Relaxed surfaces of RbBi4Mo12W30 (P4/mmm)

Miller indices refer to the conventional cell with roughly a = 4.5 Å, c = 41.5 Å. A slab's termination, or an adsorbate's site, needn't be the most stable one. Unless it was free, the lattice is the bulk crystal's, which may come from another functional.

A (001) slab (8 Bi, 24 Mo, 2 Rb and 60 W atoms), relaxed in r2SCAN:
94
Lattice="6.3621 0 0 0 6.3621 0 0 0 57.4478" pbc="T T F"
Rb 0 0 8.135
Bi 1.596 1.596 11.094
Bi 4.766 1.596 11.094
Bi 1.596 4.766 11.094
Bi 4.766 4.766 11.094
Mo 0 0 13.072
Mo 3.181 0 13.075
Mo 0 3.181 13.075
Mo 3.181 3.181 13.068
Mo 1.59 1.59 14.512
Mo 4.772 1.59 14.512
Mo 1.59 4.772 14.512
Mo 4.772 4.772 14.512
Mo 0 0 16.123
Mo 3.181 0 16.123
Mo 0 3.181 16.123
Mo 3.181 3.181 16.121
W 1.591 1.591 17.65
W 4.772 1.591 17.65
W 1.591 4.772 17.65
W 4.772 4.772 17.65
W 0 0 19.259
W 3.181 0 19.259
W 0 3.181 19.259
W 3.181 3.181 19.258
W 1.591 1.591 20.822
W 4.772 1.591 20.822
W 1.591 4.772 20.822
W 4.772 4.772 20.822
W 0 0 22.414
W 3.181 0 22.414
W 0 3.181 22.414
W 3.181 3.181 22.414
W 1.591 1.591 23.984
W 4.772 1.591 23.984
W 1.591 4.772 23.984
W 4.772 4.772 23.984
W 0 0 25.569
W 3.181 0 25.569
W 0 3.181 25.569
W 3.181 3.181 25.569
W 1.591 1.591 27.145
W 4.772 1.591 27.145
W 1.591 4.772 27.145
W 4.772 4.772 27.145
W 0 0 28.724
W 3.181 0 28.724
W 0 3.181 28.724
W 3.181 3.181 28.724
W 1.591 1.591 30.303
W 4.772 1.591 30.303
W 1.591 4.772 30.303
W 4.772 4.772 30.303
W 0 0 31.879
W 3.181 0 31.879
W 0 3.181 31.879
W 3.181 3.181 31.879
W 1.591 1.591 33.464
W 4.772 1.591 33.464
W 1.591 4.772 33.464
W 4.772 4.772 33.464
W 0 0 35.034
W 3.181 0 35.033
W 0 3.181 35.033
W 3.181 3.181 35.034
W 1.59 1.59 36.625
W 4.772 1.59 36.625
W 1.59 4.772 36.625
W 4.772 4.772 36.625
W 0 0 38.19
W 3.181 0 38.189
W 0 3.181 38.189
W 3.181 3.181 38.189
W 1.591 1.591 39.798
W 4.772 1.591 39.798
W 1.591 4.772 39.798
W 4.772 4.772 39.798
Mo 0 0 41.327
Mo 3.181 0 41.325
Mo 0 3.181 41.325
Mo 3.181 3.181 41.325
Mo 1.591 1.591 42.936
Mo 4.771 1.591 42.936
Mo 1.591 4.771 42.936
Mo 4.771 4.771 42.936
Mo 0 0 44.38
Mo 3.181 0 44.372
Mo 0 3.181 44.372
Mo 3.181 3.181 44.376
Bi 1.585 1.585 46.354
Bi 4.777 1.585 46.354
Bi 1.585 4.777 46.354
Bi 4.777 4.777 46.354
Rb 3.181 3.181 49.313

A (001) slab (4 Bi, 12 Mo, 1 Rb and 30 W atoms), relaxed in r2SCAN with the first 38 atoms held:
47
Lattice="4.4987 0 0 0 4.4987 0 0 0 54.3097" pbc="T T F"
Mo 0 0 13.053
Mo 2.249 2.249 13.066
Mo 2.249 0 14.5
Mo 0 2.249 14.5
Mo 0 0 16.109
Mo 2.249 2.249 16.111
W 2.249 0 17.636
W 0 2.249 17.636
W 0 0 19.246
W 2.249 2.249 19.247
W 2.249 0 20.811
W 0 2.249 20.811
W 0 0 22.404
W 2.249 2.249 22.405
W 2.249 0 23.976
W 0 2.249 23.976
W 0 0 25.563
W 2.249 2.249 25.564
W 2.249 0 27.142
W 0 2.249 27.142
W 0 0 28.724
W 2.249 2.249 28.724
W 2.249 0 30.305
W 0 2.249 30.305
W 0 0 31.884
W 2.249 2.249 31.884
W 2.249 0 33.471
W 0 2.249 33.471
W 0 0 35.043
W 2.249 2.249 35.043
W 2.249 0 36.637
W 0 2.249 36.637
W 0 0 38.202
W 2.249 2.249 38.201
W 2.249 0 39.812
W 0 2.249 39.812
Mo 0 0 41.339
Mo 2.249 2.249 41.337
Rb 0 0 7.919
Bi 2.249 0 11.079
Bi 0 2.249 11.079
Mo 2.249 0 42.957
Mo 0 2.249 42.957
Mo 0 0 44.375
Mo 2.249 2.249 44.375
Bi 2.249 0 46.405
Bi 0 2.249 46.405

A (100) slab (12 Bi, 36 Mo, 3 Rb and 90 W atoms), relaxed in r2SCAN with the first 47 atoms held:
141
Lattice="4.4987 0 0 0 41.5478 0 0 0 27.1467" pbc="T T F"
Bi 0 3.138 12.449
Mo 2.249 5.116 12.449
Mo 0 6.55 12.449
Mo 2.249 8.161 12.449
W 0 9.686 12.449
W 2.249 11.297 12.449
W 0 12.861 12.449
W 2.249 14.455 12.449
W 0 16.026 12.449
W 2.249 17.614 12.449
W 0 19.192 12.449
W 2.249 20.774 12.449
W 0 22.355 12.449
W 2.249 23.934 12.449
W 0 25.521 12.449
W 2.249 27.093 12.449
W 0 28.687 12.449
W 2.249 30.251 12.449
W 0 31.862 12.449
Mo 2.249 33.387 12.449
Mo 0 34.998 12.449
Mo 2.249 36.432 12.449
Bi 0 38.41 12.449
Rb 0 0 14.698
Bi 2.249 3.138 14.698
Mo 0 5.103 14.698
Mo 2.249 6.55 14.698
Mo 0 8.159 14.698
W 2.249 9.686 14.698
W 0 11.296 14.698
W 2.249 12.861 14.698
W 0 14.454 14.698
W 2.249 16.026 14.698
W 0 17.613 14.698
W 2.249 19.192 14.698
W 0 20.774 14.698
W 2.249 22.355 14.698
W 0 23.934 14.698
W 2.249 25.521 14.698
W 0 27.093 14.698
W 2.249 28.687 14.698
W 0 30.252 14.698
W 2.249 31.862 14.698
Mo 0 33.389 14.698
Mo 2.249 34.998 14.698
Mo 0 36.445 14.698
Bi 2.249 38.41 14.698
Bi 0 4.071 7.016
Bi 0 37.476 7.016
Mo 2.249 5.45 7.975
Mo 0 6.826 7.994
Mo 2.249 8.344 8.032
W 2.249 11.421 8.036
W 0 12.942 8.042
W 2.249 14.506 8.036
W 0 16.062 8.045
W 2.249 17.635 8.043
W 0 19.204 8.045
W 2.249 20.774 8.046
W 0 22.344 8.045
W 2.249 23.913 8.043
W 0 25.486 8.045
W 2.249 27.041 8.036
W 0 28.606 8.042
W 2.249 30.127 8.036
Mo 2.249 33.204 8.032
Mo 0 34.722 7.994
Mo 2.249 36.098 7.975
W 0 9.851 8.063
W 0 31.697 8.063
Rb 0 0 9.37
Bi 2.249 3.251 9.888
Bi 2.249 38.297 9.888
Mo 0 5.162 10.066
Mo 0 36.386 10.066
Mo 2.249 6.628 10.196
Mo 0 8.23 10.21
W 2.249 9.76 10.22
W 0 11.347 10.208
W 2.249 12.909 10.209
W 0 14.485 10.203
W 2.249 16.052 10.207
W 0 17.627 10.204
W 2.249 19.2 10.203
W 0 20.774 10.203
W 2.249 22.348 10.203
W 0 23.921 10.204
W 2.249 25.496 10.207
W 0 27.063 10.203
W 2.249 28.639 10.209
W 0 30.2 10.208
W 2.249 31.788 10.22
Mo 0 33.318 10.21
Mo 2.249 34.92 10.196
Mo 0 6.619 16.949
Mo 2.249 8.215 16.94
W 0 9.751 16.929
W 2.249 11.339 16.94
W 0 12.904 16.938
W 2.249 14.48 16.944
W 0 16.049 16.939
W 2.249 17.625 16.943
W 0 19.199 16.944
W 2.249 20.774 16.944
W 0 22.348 16.944
W 2.249 23.923 16.943
W 0 25.498 16.939
W 2.249 27.068 16.944
W 0 28.644 16.938
W 2.249 30.209 16.94
W 0 31.797 16.929
Mo 2.249 33.333 16.94
Mo 0 34.929 16.949
Mo 2.249 5.15 17.094
Mo 2.249 36.398 17.094
Bi 0 3.21 17.245
Bi 0 38.338 17.245
Mo 0 5.416 19.145
Mo 0 8.326 19.115
W 2.249 9.831 19.082
W 0 11.408 19.11
W 2.249 12.931 19.103
W 0 14.5 19.109
W 2.249 16.056 19.1
W 0 17.633 19.104
W 2.249 19.203 19.101
W 0 20.774 19.101
W 2.249 22.345 19.101
W 0 23.915 19.104
W 2.249 25.492 19.1
W 0 27.047 19.109
W 2.249 28.617 19.103
W 0 30.14 19.11
W 2.249 31.716 19.082
Mo 0 33.222 19.115
Mo 0 36.131 19.145
Mo 2.249 6.79 19.161
Mo 2.249 34.758 19.161
Rb 0 0 19.66
Bi 2.249 3.964 20.066
Bi 2.249 37.584 20.066

A (101) slab (12 Bi, 36 Mo, 3 Rb and 90 W atoms), relaxed in r2SCAN with the first 69 atoms held:
141
Lattice="4.4987 0 0 0 41.7907 0 0 0 30.8783" pbc="T T F"
W 2.249 21.741 12.255
Bi 0 2.393 12.423
W 0 23.311 12.425
Mo 2.249 4.36 12.635
W 2.249 24.889 12.596
Mo 0 5.785 12.79
W 0 26.452 12.765
W 2.249 28.036 12.937
Mo 2.249 7.387 12.963
W 0 8.903 13.127
W 0 29.592 13.105
W 2.249 10.505 13.301
W 2.249 31.192 13.278
Mo 0 32.711 13.443
W 0 12.06 13.469
W 2.249 13.644 13.641
Mo 2.249 34.31 13.616
W 0 15.207 13.81
Mo 0 35.749 13.772
W 2.249 16.785 13.981
Bi 2.249 37.702 13.983
W 0 18.354 14.151
W 2.249 19.927 14.321
Rb 0 40.822 14.321
W 0 21.499 14.491
Bi 2.249 2.151 14.659
W 2.249 23.069 14.661
W 0 24.647 14.832
Mo 0 4.105 14.87
Mo 2.249 5.543 15.026
W 2.249 26.209 15.001
Mo 0 7.143 15.199
W 0 27.794 15.173
W 2.249 29.349 15.341
W 2.249 8.661 15.364
W 0 10.262 15.537
W 0 30.95 15.515
W 2.249 11.818 15.705
Mo 2.249 32.466 15.679
W 0 13.402 15.877
Mo 0 34.068 15.852
W 2.249 14.965 16.046
Mo 2.249 35.494 16.007
W 0 16.542 16.217
Bi 0 37.46 16.219
W 2.249 18.112 16.387
W 0 19.685 16.557
W 2.249 21.257 16.728
Bi 0 1.909 16.895
W 0 22.827 16.898
Mo 2.249 3.876 17.108
W 2.249 24.405 17.068
W 0 25.967 17.238
Mo 0 5.301 17.262
Mo 2.249 6.903 17.436
W 2.249 27.552 17.409
W 0 8.419 17.6
W 0 29.108 17.578
W 2.249 10.02 17.773
W 2.249 30.708 17.751
W 0 11.576 17.942
Mo 0 32.226 17.915
W 2.249 13.16 18.113
Mo 2.249 33.826 18.088
Mo 0 35.265 18.244
W 0 14.723 18.282
W 2.249 16.301 18.453
Bi 2.249 37.218 18.456
W 0 17.87 18.623
Bi 0 3.917 7.117
Mo 2.249 5.189 8.218
Mo 0 6.55 8.39
Mo 2.249 8.053 8.59
W 0 9.545 8.783
W 2.249 11.107 8.926
W 0 12.617 9.098
W 2.249 14.174 9.259
W 0 15.72 9.438
Rb 0 41.643 9.444
W 2.249 17.287 9.605
W 0 18.849 9.776
Bi 2.249 2.807 9.883
W 2.249 20.413 9.944
W 0 21.979 10.112
Mo 0 4.658 10.274
W 2.249 23.544 10.28
W 0 25.117 10.455
Mo 2.249 6.108 10.561
W 2.249 26.672 10.613
Mo 0 7.698 10.745
W 0 28.243 10.791
W 2.249 9.219 10.921
W 2.249 29.77 10.948
Bi 0 37.323 10.915
W 0 10.798 11.08
W 0 31.349 11.146
W 2.249 12.351 11.249
Mo 2.249 32.868 11.282
W 0 13.919 11.412
Mo 0 34.411 11.437
W 2.249 15.478 11.585
Mo 2.249 35.808 11.642
W 0 17.044 11.751
W 2.249 18.61 11.919
W 0 20.176 12.088
W 2.249 19.435 18.79
W 0 21.001 18.959
W 2.249 22.567 19.127
Mo 0 3.806 19.23
W 0 24.134 19.294
Mo 2.249 5.202 19.445
W 2.249 25.692 19.467
Rb 0 40.799 19.533
Mo 0 6.746 19.597
W 0 27.261 19.63
W 2.249 8.263 19.732
W 2.249 28.812 19.798
Bi 2.249 2.285 19.945
W 0 9.842 19.93
W 0 30.395 19.954
W 2.249 11.368 20.087
Mo 2.249 31.91 20.13
W 0 12.94 20.265
Mo 0 33.513 20.316
W 2.249 14.495 20.423
W 0 16.067 20.597
Mo 2.249 34.941 20.587
W 2.249 17.632 20.766
W 0 19.2 20.934
Bi 0 36.82 20.995
W 2.249 20.763 21.102
W 0 22.325 21.274
W 2.249 23.891 21.441
W 0 25.437 21.619
W 2.249 26.993 21.781
W 0 28.505 21.95
W 2.249 30.066 22.093
Mo 0 31.566 22.282
Mo 2.249 33.064 22.477
Mo 0 34.433 22.665
Bi 2.249 35.658 23.788

A (101) slab (20 Bi, 60 Mo, 5 Rb and 150 W atoms), relaxed in r2SCAN with the first 69 atoms held:
235
Lattice="4.4987 0 0 0 41.7907 0 0 0 39.8234" pbc="T T F"
W 2.249 21.257 16.728
Bi 0 1.909 16.895
W 0 22.827 16.898
Mo 2.249 3.876 17.108
W 2.249 24.405 17.068
W 0 25.967 17.238
Mo 0 5.301 17.262
Mo 2.249 6.903 17.436
W 2.249 27.552 17.409
W 0 8.419 17.6
W 0 29.108 17.578
W 2.249 10.02 17.773
W 2.249 30.708 17.751
W 0 11.576 17.942
Mo 0 32.226 17.915
W 2.249 13.16 18.113
Mo 2.249 33.826 18.088
Mo 0 35.265 18.244
W 0 14.723 18.282
W 2.249 16.301 18.453
Bi 2.249 37.218 18.456
W 0 17.87 18.623
W 2.249 19.443 18.794
Rb 0 40.338 18.794
W 0 21.015 18.964
Bi 2.249 1.667 19.131
W 2.249 22.584 19.134
Mo 0 3.62 19.343
W 0 24.162 19.305
Mo 2.249 5.059 19.499
W 2.249 25.725 19.474
W 0 27.309 19.645
Mo 0 6.659 19.672
W 2.249 8.177 19.836
W 2.249 28.865 19.814
W 0 9.777 20.01
W 0 30.466 19.987
W 2.249 11.333 20.178
Mo 2.249 31.982 20.151
W 0 12.918 20.35
Mo 0 33.584 20.325
W 2.249 14.48 20.519
Mo 2.249 35.009 20.479
W 0 16.058 20.69
Bi 0 36.976 20.692
W 2.249 17.628 20.86
W 0 19.2 21.03
W 2.249 20.773 21.2
Bi 0 1.425 21.368
W 0 22.343 21.37
W 2.249 23.92 21.541
Mo 2.249 3.391 21.581
Mo 0 4.817 21.735
W 0 25.483 21.71
Mo 2.249 6.419 21.908
W 2.249 27.067 21.882
W 0 7.935 22.073
W 0 28.623 22.05
W 2.249 9.536 22.246
W 2.249 30.224 22.223
W 0 11.091 22.414
Mo 0 31.742 22.388
W 2.249 12.676 22.586
Mo 2.249 33.342 22.561
Mo 0 34.78 22.717
W 0 14.238 22.755
W 2.249 15.816 22.926
Bi 2.249 36.734 22.928
W 0 17.386 23.096
Bi 0 4.197 6.905
Rb 0 0.658 8.107
Mo 2.249 5.393 8.092
Mo 0 6.742 8.31
Mo 2.249 8.212 8.571
W 0 9.679 8.796
W 2.249 11.212 8.951
W 0 12.704 9.131
W 2.249 14.239 9.287
W 0 15.77 9.462
W 2.249 17.318 9.619
Bi 2.249 2.979 9.689
W 0 18.865 9.79
W 2.249 20.416 9.952
Mo 0 4.809 10.113
W 0 21.968 10.121
W 2.249 23.518 10.282
Mo 2.249 6.229 10.485
W 0 25.071 10.458
W 2.249 26.611 10.615
Bi 0 37.008 10.576
Mo 0 7.8 10.734
W 0 28.153 10.794
W 2.249 9.308 10.945
W 2.249 29.657 10.946
W 0 10.874 11.123
W 0 31.198 11.136
W 2.249 12.416 11.295
Mo 2.249 32.689 11.25
Mo 0 34.189 11.336
Mo 2.249 35.557 11.43
W 0 13.973 11.455
W 2.249 15.52 11.624
W 0 17.075 11.781
W 2.249 18.627 11.947
Bi 0 2.537 12.127
W 0 20.183 12.109
W 2.249 21.737 12.277
W 0 23.292 12.443
Mo 2.249 4.435 12.476
W 2.249 24.847 12.618
Mo 0 5.84 12.717
W 0 26.399 12.784
Mo 2.249 7.448 12.956
W 2.249 27.957 12.962
W 0 29.504 13.131
W 0 8.962 13.161
W 2.249 10.566 13.347
W 2.249 31.075 13.306
Mo 0 32.595 13.441
W 0 12.117 13.524
Mo 0 35.656 13.547
Bi 2.249 37.576 13.498
Mo 2.249 34.189 13.564
W 2.249 13.695 13.688
Rb 0 40.733 13.791
W 0 15.248 13.855
W 2.249 16.817 14.017
W 0 18.375 14.184
W 2.249 19.936 14.346
Bi 2.249 2.203 14.519
W 0 21.498 14.514
W 2.249 23.058 14.679
Mo 0 4.132 14.784
W 0 24.627 14.854
Mo 2.249 5.539 14.978
W 2.249 26.181 15.022
Mo 0 7.15 15.185
W 0 27.758 15.2
W 2.249 8.669 15.369
W 2.249 29.31 15.364
W 0 30.917 15.538
W 0 10.278 15.554
W 2.249 11.836 15.729
Mo 2.249 32.436 15.682
Mo 0 34.063 15.817
W 0 13.424 15.9
Mo 2.249 35.483 15.911
Bi 0 37.415 16.008
W 2.249 14.984 16.069
W 0 16.559 16.236
W 2.249 18.123 16.406
W 0 19.692 16.572
W 2.249 18.952 23.252
W 0 20.521 23.418
W 2.249 22.085 23.588
Rb 0 39.896 23.614
Bi 2.249 1.244 23.803
W 0 23.66 23.755
Mo 0 3.156 23.905
W 2.249 25.22 23.923
Mo 2.249 4.581 24.006
Mo 0 6.206 24.143
W 0 26.809 24.094
W 2.249 7.724 24.286
W 2.249 28.366 24.269
W 0 9.33 24.46
W 0 29.977 24.453
W 2.249 10.883 24.625
Mo 2.249 31.497 24.634
W 0 12.46 24.803
Mo 0 33.113 24.843
W 2.249 14.014 24.97
Mo 2.249 34.513 25.032
W 0 15.584 25.145
W 2.249 17.144 25.31
Bi 0 36.446 25.336
W 0 18.708 25.478
W 2.249 20.269 25.639
W 0 21.828 25.807
W 2.249 23.397 25.969
W 0 24.952 26.135
Bi 0 1.044 26.281
Mo 2.249 2.983 26.293
Mo 0 4.453 26.258
W 2.249 26.53 26.299
Mo 2.249 6.037 26.385
W 0 7.562 26.521
W 0 28.083 26.476
W 2.249 9.133 26.695
W 2.249 29.689 26.66
W 0 10.683 26.862
Mo 0 31.204 26.861
W 2.249 12.241 27.04
Mo 2.249 32.814 27.101
W 0 13.793 27.206
Mo 0 34.224 27.342
W 2.249 15.35 27.381
W 0 16.906 27.547
W 2.249 18.461 27.715
Bi 2.249 36.152 27.738
W 0 20.018 27.877
W 2.249 21.571 28.043
W 0 23.128 28.201
Mo 0 3.061 28.359
W 2.249 24.676 28.369
Mo 2.249 4.425 28.495
W 0 26.234 28.528
Mo 0 5.94 28.572
W 2.249 7.43 28.685
W 2.249 27.777 28.699
W 0 8.977 28.876
W 0 29.347 28.872
Rb 0 40.037 28.894
W 2.249 10.482 29.029
Mo 2.249 30.851 29.082
Bi 2.249 1.558 29.188
W 0 12.028 29.207
Mo 0 32.437 29.331
W 2.249 13.569 29.363
W 0 15.124 29.541
W 2.249 16.675 29.702
Mo 2.249 33.848 29.667
W 0 18.229 29.872
W 2.249 19.781 30.032
W 0 21.329 30.203
Bi 0 35.724 30.187
W 2.249 22.878 30.36
W 0 24.413 30.535
W 2.249 25.949 30.69
W 0 27.447 30.867
W 2.249 28.982 31.021
Mo 0 30.46 31.242
Mo 2.249 31.932 31.491
Mo 0 33.286 31.727
Bi 2.249 34.462 32.906

A (201) slab (20 Bi, 60 Mo, 5 Rb and 150 W atoms), relaxed in r2SCAN with the first 84 atoms held:
235
Lattice="4.4987 0 0 0 83.2173 0 0 0 26.9606" pbc="T T F"
W 2.249 26.932 11.491
W 0 68.541 11.491
W 0 28.523 11.577
W 2.249 70.132 11.577
W 2.249 30.085 11.662
W 0 31.694 11.749
W 0 71.695 11.662
W 2.249 73.302 11.749
Mo 2.249 33.216 11.831
Mo 0 74.827 11.831
Mo 0 34.825 11.918
Mo 2.249 76.434 11.918
Mo 2.249 36.257 11.996
Mo 0 77.879 11.997
Bi 0 38.232 12.103
Bi 2.249 79.841 12.103
Rb 0 82.974 12.272
Bi 2.249 2.89 12.442
Bi 0 44.499 12.442
Mo 0 4.852 12.548
Mo 2.249 46.474 12.549
Mo 2.249 6.297 12.627
Mo 0 47.906 12.627
Mo 0 7.904 12.714
Mo 2.249 49.515 12.714
W 2.249 9.429 12.796
W 0 51.037 12.796
W 0 11.036 12.883
W 2.249 52.646 12.883
W 2.249 12.599 12.968
W 0 54.208 12.968
W 0 14.19 13.054
W 2.249 15.76 13.139
W 2.249 55.799 13.054
W 0 57.368 13.139
W 0 17.344 13.225
W 2.249 58.953 13.225
W 2.249 18.921 13.31
W 0 60.53 13.31
W 0 20.5 13.395
W 2.249 62.109 13.395
W 2.249 22.08 13.481
W 0 63.688 13.481
W 0 23.656 13.566
W 2.249 65.265 13.566
W 2.249 25.241 13.652
W 0 26.811 13.737
W 0 66.85 13.652
W 2.249 68.419 13.737
W 2.249 28.402 13.823
W 0 70.01 13.823
W 0 29.965 13.908
W 2.249 71.572 13.908
W 2.249 31.572 13.995
W 0 73.181 13.995
Mo 0 33.097 14.077
Mo 2.249 74.703 14.077
Mo 2.249 34.704 14.164
Mo 0 36.148 14.243
Mo 0 76.312 14.164
Mo 2.249 77.744 14.242
Bi 2.249 38.11 14.349
Bi 0 79.719 14.349
Rb 0 41.244 14.519
Bi 0 2.769 14.688
Bi 2.249 44.377 14.688
Mo 2.249 4.744 14.795
Mo 0 46.339 14.794
Mo 0 6.175 14.873
Mo 2.249 47.784 14.873
Mo 2.249 7.784 14.96
W 0 9.307 15.042
Mo 0 49.391 14.96
W 2.249 50.916 15.042
W 2.249 10.915 15.129
W 0 52.523 15.129
W 0 12.477 15.214
W 2.249 54.086 15.214
W 2.249 14.069 15.3
W 0 55.677 15.3
W 0 15.638 15.385
W 2.249 57.247 15.385
W 2.249 17.223 15.471
W 0 58.831 15.471
Bi 2.249 4.159 7.022
Bi 0 45.71 7.068
Mo 0 5.428 8.086
Mo 2.249 47.018 8.11
Mo 2.249 6.806 8.203
Mo 0 48.395 8.198
Mo 0 8.316 8.325
Mo 2.249 49.915 8.324
W 2.249 9.822 8.434
W 0 51.419 8.435
W 0 11.393 8.485
W 2.249 52.995 8.484
W 2.249 12.916 8.576
W 0 14.483 8.649
W 0 54.519 8.576
W 2.249 56.088 8.65
W 2.249 16.037 8.744
W 0 57.642 8.744
W 0 17.611 8.828
W 2.249 59.217 8.828
W 2.249 19.182 8.915
W 0 60.788 8.914
W 0 20.753 9.003
W 2.249 62.36 9.003
Bi 0 79.249 9.033
W 2.249 22.328 9.084
Bi 2.249 37.715 9.085
W 0 63.935 9.086
W 0 23.9 9.17
W 2.249 65.508 9.171
W 2.249 25.479 9.257
W 0 27.038 9.33
W 0 67.087 9.258
W 2.249 68.647 9.329
W 2.249 28.62 9.424
Rb 0 41.074 9.44
W 0 70.225 9.423
W 0 30.156 9.496
W 2.249 71.762 9.495
W 2.249 31.749 9.615
W 0 73.347 9.612
Mo 0 33.273 9.675
Mo 2.249 34.831 9.732
Mo 2.249 74.875 9.67
Mo 0 76.416 9.742
Bi 0 3.148 9.873
Mo 0 36.233 9.876
Bi 2.249 44.715 9.891
Mo 2.249 77.828 9.863
Mo 2.249 5.059 10.192
Mo 0 46.647 10.179
Mo 0 6.487 10.381
Mo 2.249 48.101 10.382
Mo 2.249 8.107 10.484
Mo 0 49.708 10.483
W 0 9.623 10.585
W 2.249 51.229 10.583
W 2.249 11.217 10.653
W 0 12.768 10.737
W 0 52.822 10.653
W 2.249 54.375 10.737
W 2.249 14.349 10.815
W 0 55.955 10.815
W 0 15.91 10.903
W 2.249 57.517 10.903
W 2.249 17.485 10.985
W 0 59.092 10.985
W 0 19.057 11.07
W 2.249 60.664 11.07
W 2.249 20.632 11.156
W 0 22.207 11.24
W 0 62.239 11.156
W 2.249 63.815 11.241
W 2.249 23.781 11.326
W 0 65.39 11.326
W 0 25.361 11.413
W 2.249 66.97 11.414
W 0 18.794 15.552
W 2.249 20.37 15.635
W 2.249 60.403 15.552
W 0 61.979 15.636
W 0 21.944 15.722
W 2.249 63.554 15.721
W 2.249 23.516 15.806
W 0 65.126 15.806
W 0 25.091 15.887
W 2.249 66.701 15.888
W 2.249 26.654 15.976
W 0 68.263 15.976
W 0 28.232 16.054
W 2.249 29.786 16.14
W 2.249 69.843 16.054
W 0 71.396 16.138
W 0 31.377 16.209
W 2.249 72.989 16.207
Mo 2.249 32.904 16.31
Mo 0 74.51 16.308
Mo 0 34.499 16.409
Mo 2.249 76.116 16.41
Mo 0 77.57 16.614
Mo 2.249 35.944 16.673
Bi 0 37.861 16.843
Mo 0 4.77 16.916
Mo 2.249 46.385 16.926
Bi 2.249 79.503 16.899
Mo 2.249 6.171 17.061
Mo 0 7.725 17.117
Mo 0 47.794 17.054
Mo 2.249 49.339 17.119
W 2.249 9.251 17.176
W 0 50.866 17.178
W 0 10.843 17.295
W 2.249 52.454 17.296
W 2.249 12.379 17.367
W 0 53.991 17.368
Rb 0 83.147 17.35
W 0 13.96 17.464
W 2.249 15.52 17.536
W 2.249 55.57 17.464
W 0 57.13 17.537
W 0 17.101 17.625
W 2.249 58.71 17.625
Bi 2.249 3.284 17.704
W 2.249 18.674 17.708
Bi 0 44.942 17.745
W 0 60.284 17.708
W 0 20.249 17.789
W 2.249 61.859 17.789
W 2.249 21.821 17.878
W 0 63.431 17.877
W 0 23.391 17.964
W 2.249 24.966 18.046
W 2.249 65.001 17.963
W 0 66.576 18.047
W 0 26.517 18.142
W 2.249 68.13 18.141
W 2.249 28.086 18.217
W 0 69.699 18.215
W 0 29.606 18.311
W 2.249 71.223 18.307
W 2.249 31.18 18.356
W 0 72.799 18.356
Mo 0 32.672 18.471
Mo 2.249 74.303 18.468
Mo 2.249 34.196 18.617
Mo 0 75.823 18.594
Mo 0 35.572 18.672
Mo 2.249 77.2 18.681
Bi 0 78.509 19.723
Bi 2.249 36.88 19.763
Rb 0 39.774 19.909
